Relaxed crystal structures

YIn2(BO3)3 (P-3c1), relaxed in HSE06:
{"group": "P-3c1", "cell": {"a": 4.872, "c": 15.958}, "sites": [["Y", "2b", 0, 0, 0], ["In", "4d", "1/3", "2/3", 0.1697], ["B", "2a", 0, 0, 0.25], ["B", "4d", "2/3", "1/3", 0.0897], ["O", "6f", 0.2823, 0, 0.25], ["O", "12g", 0.3903, 0.344, 0.0878]]}

In2Al(BO3)3 (P-3c1), relaxed in HSE06:
{"group": "P-3c1", "cell": {"a": 4.696, "c": 15.013}, "sites": [["Al", "2b", 0, 0, 0], ["In", "4d", "1/3", "2/3", 0.16], ["B", "2a", 0, 0, 0.25], ["B", "4d", "2/3", "1/3", 0.0732], ["O", "6f", 0.2909, 0, 0.25], ["O", "12g", 0.3587, 0.3007, 0.0747]]}

LaIn3(BO3)4 (R-3), relaxed in HSE06:
{"group": "R-3", "cell": {"a": 4.903, "c": 32.515}, "sites": [["La", "3a", 0, 0, 0], ["In", "3b", 0, 0, 0.5], ["In", "6c", 0, 0, 0.2448], ["B", "6c", 0, 0, 0.3825], ["B", "6c", 0, 0, 0.1274], ["O", "18f", 0.5965, 0.6367, 0.0475], ["O", "18f", 0.7178, -0.0026, 0.1273]]}

ScIn2(BO3)3 (P-3c1), relaxed in HSE06:
{"group": "P-3c1", "cell": {"a": 4.806, "c": 15.479}, "sites": [["Sc", "2b", 0, 0, 0], ["In", "4d", "1/3", "2/3", 0.1655], ["B", "2a", 0, 0, 0.25], ["B", "4d", "2/3", "1/3", 0.0826], ["O", "6f", 0.2855, 0, 0.25], ["O", "12g", 0.3766, 0.3249, 0.0822]]}

YIn2(BO3)3 (C2/c), relaxed in HSE06:
{"group": "C2/c", "cell": {"a": 11.002, "b": 4.87, "c": 12.443, "beta": 100.52}, "sites": [["Y", "4a", 0, 0, 0], ["In", "8f", 0.3335, 0, 0.6701], ["B", "4e", 0, -0.0025, 0.25], ["B", "8f", 0.3281, 0.0013, 0.9174], ["O", "4e", 0, 0.2818, 0.25], ["O", "8f", 0.0536, 0.8587, 0.3421], ["O", "8f", 0.3275, 0.2822, 0.9131], ["O", "8f", 0.3757, 0.8686, 0.0133], ["O", "8f", 0.2881, 0.8501, 0.8237]]}

YIn2(BO3)3 (C2/c), relaxed in HSE06:
{"group": "C2/c", "cell": {"a": 11.247, "b": 6.326, "c": 9.455, "beta": 113.29}, "sites": [["Y", "4c", 0.25, 0.25, 0], ["In", "8f", 0.0892, 0.2523, 0.5005], ["B", "8f", 0.1176, 0.0357, 0.2446], ["B", "4e", 0, 0.6601, 0.25], ["O", "8f", 0.1203, 0.0883, 0.0972], ["O", "8f", 0.2219, 0.0947, 0.3883], ["O", "8f", 0.0528, 0.553, 0.3951], ["O", "8f", 0.3931, 0.2989, 0.2565], ["O", "4e", 0, 0.1344, 0.25]]}
